Relaxed structures: In0.75Al0.25As0.25Sb0.75/In0.75Al0.25Sb on In0.75Al0.25As0.25Sb0.75(001)

Each layer is strained to the substrate's lattice, and an alloy is one quasirandom cell.

Bulk In0.75Al0.25As0.25Sb0.75, strained in its (001) plane (4 Al, 4 As, 12 In and 12 Sb atoms), relaxed in r2SCAN+rVV10:
32
Lattice="8.9421 0 0 0 8.9421 0 0 0 12.6229" pbc="T T T"
Al 0.032 4.451 0.648
In 0.076 0.028 0.763
In 4.459 4.452 0.808
Al 4.346 0.039 0.91
As 2.286 0.095 2.307
Sb 6.632 0.082 2.301
Sb 2.118 4.385 2.316
Sb 6.835 4.388 2.304
Al 2.23 2.125 3.776
In 2.232 6.802 3.784
Al 6.721 2.215 3.886
In 6.717 6.721 3.889
Sb 0.038 2.17 5.329
Sb 4.441 2.199 5.343
Sb 4.438 6.734 5.509
Sb 0.038 6.751 5.494
In 0.014 4.42 7.012
In 0.093 0.038 7.148
In 4.454 4.423 7.073
In 4.372 0.039 7.198
As 2.189 0.013 8.75
Sb 6.746 0.01 8.741
Sb 2.207 4.463 8.724
Sb 6.73 4.463 8.727
In 2.134 2.159 10.306
In 2.139 6.788 10.312
In 6.817 2.228 10.416
In 6.812 6.719 10.424
Sb 4.439 2.121 11.902
As 0.041 2.312 11.937
As 0.042 6.639 11.972
Sb 4.436 6.832 11.955

Bulk In0.75Al0.25Sb, strained in its (001) plane (4 Al, 12 In and 16 Sb atoms), relaxed in r2SCAN+rVV10:
32
Lattice="8.9421 0 0 0 8.9421 0 0 0 13.0918" pbc="T T T"
In 4.483 0.019 0.791
In 8.929 0.022 0.79
Al 4.485 4.451 0.797
In 8.931 4.452 0.796
Sb 2.332 4.459 2.377
Sb 6.611 4.469 2.397
Sb 2.244 0.008 2.456
Sb 6.697 0 2.477
In 2.291 2.255 4.112
In 6.652 2.256 4.115
In 2.292 6.685 4.114
In 6.655 6.685 4.116
Sb 0 2.245 5.704
Sb 8.935 6.697 5.725
Sb 4.472 2.236 5.885
Sb 4.485 6.705 5.904
Al 4.488 0.012 7.391
In 8.921 0.013 7.391
Al 4.489 4.458 7.388
In 8.921 4.459 7.391
Sb 2.328 0 8.946
Sb 2.32 4.47 8.924
Sb 6.609 0.085 9.024
Sb 6.618 4.387 9.003
In 2.276 2.248 10.62
Al 6.66 2.25 10.614
In 2.284 6.693 10.614
In 6.662 6.695 10.61
Sb 8.855 2.238 12.149
Sb 0.002 6.707 12.227
Sb 4.556 2.321 12.269
Sb 4.473 6.62 12.351

A superlattice of the two layers (13 Al, 5 As, 35 In and 43 Sb atoms), relaxed in r2SCAN:
96
Lattice="8.9421 0 0 0 8.9421 0 0 0 38.572" pbc="T T T"
In 0.095 0.039 0.804
Al 4.34 0.045 0.847
In 4.476 4.448 0.759
Al 8.939 4.443 0.812
As 2.32 0.099 2.319
Sb 6.61 0.09 2.293
Sb 2.17 4.376 2.347
Sb 6.773 4.386 2.384
Al 2.257 2.117 3.805
In 2.262 6.805 3.806
Al 6.693 2.191 3.924
In 6.688 6.75 3.92
Sb 0.039 2.164 5.331
Sb 4.437 2.187 5.401
Sb 0.041 6.754 5.489
Sb 4.436 6.738 5.566
In 0.01 4.421 7.016
In 4.452 4.42 7.118
In 0.096 0.034 7.158
In 4.369 0.036 7.252
As 2.179 0.01 8.778
Sb 6.755 0.009 8.767
Sb 2.193 4.461 8.752
Sb 6.739 4.462 8.756
In 2.133 2.153 10.334
In 2.137 6.79 10.341
In 6.823 2.225 10.446
In 6.816 6.72 10.453
Sb 4.44 2.117 11.931
As 0.046 2.297 11.967
As 0.045 6.649 12.002
Sb 4.437 6.838 11.983
Al 0.042 4.45 13.267
In 0.072 0.027 13.447
In 4.444 4.454 13.452
Al 4.351 0.038 13.573
Sb 6.849 4.382 14.896
As 2.298 0.092 14.984
Sb 6.624 0.076 14.994
Sb 2.1 4.388 14.959
Al 2.229 2.14 16.43
Al 6.732 2.258 16.519
In 6.734 6.668 16.525
In 2.229 6.79 16.456
Sb 0.034 2.189 17.987
Sb 4.454 2.325 17.974
Sb 4.459 6.61 18.147
Sb 0.03 6.746 18.169
In 4.476 0.04 19.642
In 0.046 4.419 19.712
Al 4.441 4.423 19.664
In 0.003 0.053 19.805
Sb 6.605 4.441 21.239
Sb 2.355 4.452 21.322
Sb 2.295 0.008 21.396
Sb 6.654 0.02 21.386
In 2.311 2.249 23.049
In 6.64 2.273 23.022
In 2.309 6.683 23.045
In 6.644 6.662 22.973
Sb 8.938 2.248 24.605
Sb 8.919 6.693 24.609
Sb 4.484 2.241 24.817
Sb 4.508 6.699 24.815
Al 4.495 0.007 26.302
In 8.915 0.008 26.285
Al 4.493 4.463 26.305
In 8.918 4.463 26.294
Sb 2.322 4.472 27.829
Sb 2.326 8.941 27.847
Sb 6.611 0.087 27.931
Sb 6.616 4.388 27.914
In 2.285 2.25 29.528
Al 6.652 2.25 29.519
In 2.294 6.693 29.521
In 6.652 6.699 29.512
Sb 8.849 2.257 31.039
Sb 8.939 6.692 31.109
Sb 4.562 2.314 31.196
Sb 4.478 6.633 31.271
In 8.923 0.019 32.727
In 4.483 0.019 32.838
Al 4.5 4.459 32.803
In 8.898 4.46 32.796
Sb 2.319 4.468 34.338
Sb 2.19 0.009 34.438
Sb 6.604 4.488 34.445
Sb 6.745 8.927 34.473
In 6.695 2.231 36.116
In 2.235 2.272 36.067
In 2.236 6.677 36.081
In 6.694 6.715 36.181
Sb 4.441 2.132 37.769
Sb 0.014 2.343 37.762
Sb 0.028 6.612 37.831
Sb 4.426 6.823 37.838
